Relaxed structures from a DFT study of C on Ga's site at the extrinsic stacking fault on (111) in GaAs (F-43m)

They can include metastable forms, forms that only their symmetry keeps from distorting, and reference structures, such as a clean host or a free molecule. Many lattices were held, and may come from another functional. Learned potentials proposed many of the starting structures, and made any amorphous part.

A periodic cell with the fault and a point defect at one site (84 As, 1 C and 83 Ga atoms, charge +1), relaxed in r2SCAN:
168
Lattice="12.0318 -6.9465 0 0 13.8931 0 0 0 22.9622" pbc="T T T"
Ga 10.105 -3.519 0.007
Ga 3.934 -0.043 0.007
Ga 1.93 3.427 0.007
Ga 10.03 3.564 0.007
Ga 8.102 6.903 0.007
Ga 2.005 10.51 0.007
As 0.001 -0.001 2.095
As 6.02 -3.476 2.437
As 10.02 -3.465 2.444
As 4.022 0.001 2.444
As 8.022 0 2.435
As 2.013 3.481 2.444
As 6.013 3.471 2.437
As 10.023 3.462 2.444
As 4.011 6.946 2.435
As 8.01 6.948 2.444
As 0.001 6.95 2.437
As 2.01 10.409 2.444
Ga 1.995 -1.152 3.16
Ga 0 2.302 3.16
Ga 10.038 5.795 3.16
Ga 8.019 -4.63 3.265
Ga 6.027 -1.165 3.262
Ga 10.028 -1.146 3.262
Ga 4.014 2.316 3.264
Ga 8.011 2.309 3.262
Ga 2.005 5.801 3.262
Ga 6.006 5.781 3.262
Ga 0.001 9.259 3.264
Ga 4.023 9.256 3.262
As 1.972 -1.14 5.639
As 0 2.276 5.639
As 10.06 5.807 5.639
As 8.021 -4.632 5.713
As 6.015 -1.155 5.71
As 10.024 -1.161 5.71
As 4.011 2.315 5.712
As 8.025 2.313 5.71
As 2.008 5.785 5.71
As 6.017 5.791 5.71
As 0 9.261 5.712
As 4.007 9.26 5.71
Ga 10.031 -5.793 6.518
Ga 3.99 -2.304 6.495
Ga 8.018 -2.318 6.54
Ga 2.001 1.154 6.518
Ga 6.017 1.16 6.54
Ga 10.029 1.155 6.54
Ga 0 4.605 6.495
Ga 4.014 4.629 6.54
Ga 8.043 4.643 6.495
Ga 2.003 8.101 6.54
Ga 6.016 8.107 6.54
Ga 0 11.582 6.518
As 3.999 -2.31 8.975
As 8.019 -2.316 9.006
As 2.002 1.155 8.989
As 6.017 1.158 9.006
As 10.026 1.155 9.006
As 0 4.617 8.975
As 4.012 4.631 9.006
As 8.032 4.636 8.975
As 2.005 8.101 9.006
As 6.014 8.104 9.006
As 10.03 8.101 8.989
As 0 11.58 8.989
Ga 6.007 -1.162 9.818
Ga 10.033 -1.165 9.818
Ga -0.001 2.312 9.818
Ga 4.007 2.313 9.818
Ga 8.022 2.323 9.818
Ga 1.998 5.781 9.818
Ga 6.024 5.785 9.818
Ga 10.028 5.789 9.818
Ga -0.001 9.264 9.818
Ga 4.008 9.27 9.818
Ga 8.023 9.259 9.818
Ga 2.003 12.735 9.818
As 8.026 -4.634 12.274
As 2.007 -1.159 12.274
As 6.013 -1.164 12.277
As 10.034 -1.158 12.277
As 0 2.317 12.274
As 4.007 2.313 12.274
As 8.018 2.321 12.277
As 1.999 5.789 12.277
As 6.019 5.783 12.277
As 10.026 5.788 12.274
As 0 9.267 12.274
As 4.015 9.267 12.277
Ga 6.025 -3.479 13.111
Ga 10.026 -3.474 13.1
Ga 0 0 13.09
Ga 4.011 0 13.1
Ga 8.021 0 13.088
Ga 2.006 3.473 13.1
Ga 6.007 3.468 13.111
Ga 10.027 3.473 13.1
Ga 4.011 6.946 13.089
Ga 8.021 6.946 13.1
Ga 0 6.957 13.111
Ga 2.005 10.419 13.1
As 6.039 -3.485 15.593
As 10.029 -3.467 15.577
As 0.001 0.001 15.564
As 4.016 -0.003 15.576
As 8.022 0.001 15.565
As 2.005 3.479 15.576
As 5.995 3.461 15.593
As 10.022 3.472 15.577
As 4.012 6.947 15.565
As 8.018 6.944 15.577
As 0.001 6.972 15.593
As 2.012 10.419 15.577
Ga 8.05 -4.646 16.428
Ga 2.008 -1.157 16.375
Ga 6.025 -1.163 16.392
Ga 10.03 -1.147 16.392
Ga 0.001 2.317 16.375
Ga 3.985 2.301 16.428
Ga 8.013 2.313 16.392
Ga 2.005 5.8 16.392
Ga 6.009 5.783 16.392
Ga 10.027 5.789 16.375
Ga 0.001 9.294 16.428
Ga 4.022 9.259 16.392
As 2.017 -1.163 18.837
As 0.002 2.328 18.838
As 10.018 5.784 18.838
As 8.069 -4.657 18.912
As 6.03 -1.165 18.853
As 10.029 -1.142 18.853
As 3.965 2.289 18.912
As 8.009 2.31 18.853
As 2.005 5.804 18.853
As 6.005 5.781 18.853
As 0.002 9.317 18.912
As 4.025 9.256 18.853
Ga 10.105 -5.832 19.709
Ga 4.024 -2.321 19.658
Ga 8.038 -2.322 19.675
Ga 1.931 1.115 19.71
Ga 6.003 1.149 19.675
Ga 10.027 1.176 19.675
Ga 0.001 4.645 19.658
Ga 3.997 4.624 19.675
Ga 8.011 4.625 19.658
Ga 2.008 8.122 19.675
Ga 6.032 8.096 19.675
Ga 0.002 11.666 19.709
As 8.073 -2.356 22.13
As 4.037 -2.33 22.116
As 5.955 1.135 22.13
As 10.039 1.224 22.13
As 3.961 4.59 22.13
As 7.997 4.617 22.116
As 0.001 4.66 22.116
As 6.079 8.081 22.13
As 1.996 8.169 22.13
As 10.304 -5.948 22.236
As 1.73 0.998 22.237
As 0.002 11.897 22.236
Ga 6.047 -3.489 22.948
C 0.001 0 22.943
Ga 8.023 0.001 22.948
Ga 5.988 3.457 22.948
Ga 4.013 6.947 22.948
Ga 0.002 6.98 22.948
